Relaxed crystal structures

GaNb3O6 (P63/mcm), relaxed in r2SCAN:
{"group": "P6_3/mcm", "cell": {"a": 5.034, "c": 10.344}, "sites": [["Ga", "2b", 0, 0, 0], ["Nb", "6g", 0.3396, 0, 0.25], ["O", "12k", 0.3109, 0, 0.6229]]}

GaRe2O6 (P-31m), relaxed in r2SCAN:
{"group": "P-31m", "cell": {"a": 4.719, "c": 4.767}, "sites": [["Ga", "1a", 0, 0, 0], ["Re", "2d", "1/3", "2/3", 0.5], ["O", "6k", 0.325, 0, 0.2509]]}

GaNb2O5 (P21/m), relaxed in r2SCAN:
{"group": "P2_1/m", "cell": {"a": 6.793, "b": 3.872, "c": 10.222, "beta": 109}, "sites": [["Ga", "2e", 0.7497, 0.25, 0.5209], ["Nb", "2e", 0.6222, 0.25, 0.7975], ["Nb", "2e", 0.1529, 0.25, 0.9243], ["O", "2e", 0.8574, 0.25, 0.0201], ["O", "2e", 0.9121, 0.25, 0.7705], ["O", "2e", 0.5147, 0.25, 0.6083], ["O", "2e", 0.3628, 0.25, 0.8495], ["O", "2e", 0.3284, 0.25, 0.1376]]}

Ga2Nb5O10 (Amm2), relaxed in r2SCAN:
{"group": "Amm2", "cell": {"a": 7.277, "b": 14.692, "c": 5.086}, "sites": [["Ga", "4c", 0.3354, 0, 0], ["Nb", "2a", 0, 0, 0.3499], ["Nb", "4d", 0, 0.2006, 0.3292], ["Nb", "4d", 0, 0.3928, 0.3207], ["O", "4c", 0.1794, 0, 0.6893], ["O", "8f", 0.1683, 0.201, 0.659], ["O", "8f", 0.1805, 0.4083, 0.6552]]}

Ga4V7O16 (R-3m), relaxed in r2SCAN:
{"group": "R-3m", "cell": {"a": 5.84, "c": 33.009}, "sites": [["Ga", "6c", 0, 0, 0.3523], ["Ga", "6c", 0, 0, 0.4637], ["V", "3a", 0, 0, 0], ["V", "18h", 0.8302, 0.1698, 0.0761], ["O", "18h", 0.1577, 0.8423, 0.0365], ["O", "6c", 0, 0, 0.2955], ["O", "18h", 0.4989, 0.5011, 0.1038], ["O", "6c", 0, 0, 0.1026]]}

Ga4Ti7O16 (R-3m), relaxed in r2SCAN:
{"group": "R-3m", "cell": {"a": 5.894, "c": 33.631}, "sites": [["Ga", "6c", 0, 0, 0.3527], ["Ga", "6c", 0, 0, 0.4644], ["Ti", "3a", 0, 0, 0], ["Ti", "18h", 0.8263, 0.1737, 0.0759], ["O", "18h", 0.1593, 0.8407, 0.0362], ["O", "6c", 0, 0, 0.2966], ["O", "18h", 0.4959, 0.5041, 0.1042], ["O", "6c", 0, 0, 0.1009]]}

Ga2Nb3O8 (Cm), relaxed in r2SCAN:
{"group": "Cm", "cell": {"a": 10.431, "b": 5.87, "c": 6.321, "beta": 90.53}, "sites": [["Ga", "2a", 0, 0, 0], ["Ga", "2a", 0.0077, 0, 0.6209], ["Nb", "2a", 0.4996, 0, 0.3034], ["Nb", "4b", 0.2596, 0.227, 0.2992], ["O", "2a", 0.171, 0, 0.4951], ["O", "2a", 0.3599, 0, 0.0873], ["O", "2a", 0.674, 0, 0.4562], ["O", "2a", 0.8387, 0, 0.1328], ["O", "4b", 0.0912, 0.2443, 0.1353], ["O", "4b", 0.4272, 0.2546, 0.4753]]}

Ga2Ti3O8 (R-3m), relaxed in r2SCAN:
{"group": "R-3m", "cell": {"a": 5.883, "c": 32.294}, "sites": [["Ga", "6c", 0, 0, 0.3548], ["Ga", "6c", 0, 0, 0.4629], ["Ti", "18h", 0.835, 0.165, 0.0735], ["O", "18h", 0.1624, 0.8376, 0.0397], ["O", "6c", 0, 0, 0.2962], ["O", "18h", 0.5036, 0.4964, 0.1044], ["O", "6c", 0, 0, 0.1033]]}

Ga2Ti3O8 (P-3m1), relaxed in r2SCAN:
{"group": "P-3m1", "cell": {"a": 5.924, "c": 11.276}, "sites": [["Ga", "2d", "1/3", "2/3", 0.066], ["Ga", "2d", "1/3", "2/3", 0.4023], ["Ti", "6i", 0.8334, 0.1666, 0.2097], ["O", "6i", 0.162, 0.838, 0.1134], ["O", "2d", "2/3", "1/3", 0.1028], ["O", "6i", 0.5122, 0.4878, 0.2911], ["O", "2c", 0, 0, 0.2911]]}

Ga5Ti6O16 (R-3m), relaxed in r2SCAN:
{"group": "R-3m", "cell": {"a": 5.851, "c": 33.848}, "sites": [["Ga", "6c", 0, 0, 0.3523], ["Ga", "6c", 0, 0, 0.4647], ["Ga", "3a", 0, 0, 0], ["Ti", "18h", 0.8258, 0.1742, 0.0757], ["O", "18h", 0.1563, 0.8437, 0.0355], ["O", "6c", 0, 0, 0.2968], ["O", "18h", 0.4949, 0.5051, 0.1038], ["O", "6c", 0, 0, 0.101]]}

Ga4Ti7O16 (R-3m), relaxed in r2SCAN:
{"group": "R-3m", "cell": {"a": 5.886, "c": 29.372}, "sites": [["Ga", "6c", 0, 0, 0.3089], ["Ga", "6c", 0, 0, 0.1853], ["Ti", "3a", 0, 0, 0], ["Ti", "18h", 0.1825, 0.8175, 0.0867], ["O", "18h", 0.8418, 0.1582, 0.0433], ["O", "6c", 0, 0, 0.3724], ["O", "18h", 0.5035, 0.4965, 0.1219], ["O", "6c", 0, 0, 0.1226]]}

Ga4Ti7O16 (P63/mmc), relaxed in r2SCAN:
{"group": "P6_3/mmc", "cell": {"a": 5.892, "c": 22.435}, "sites": [["Ga", "4f", "1/3", "2/3", 0.0289], ["Ga", "4f", "1/3", "2/3", 0.1966], ["Ti", "2a", 0, 0, 0], ["Ti", "12k", 0.8264, 0.1736, 0.1139], ["O", "12k", 0.1591, 0.8409, 0.0542], ["O", "4f", "2/3", "1/3", 0.0551], ["O", "12k", 0.4958, 0.5042, 0.1561], ["O", "4e", 0, 0, 0.1517]]}
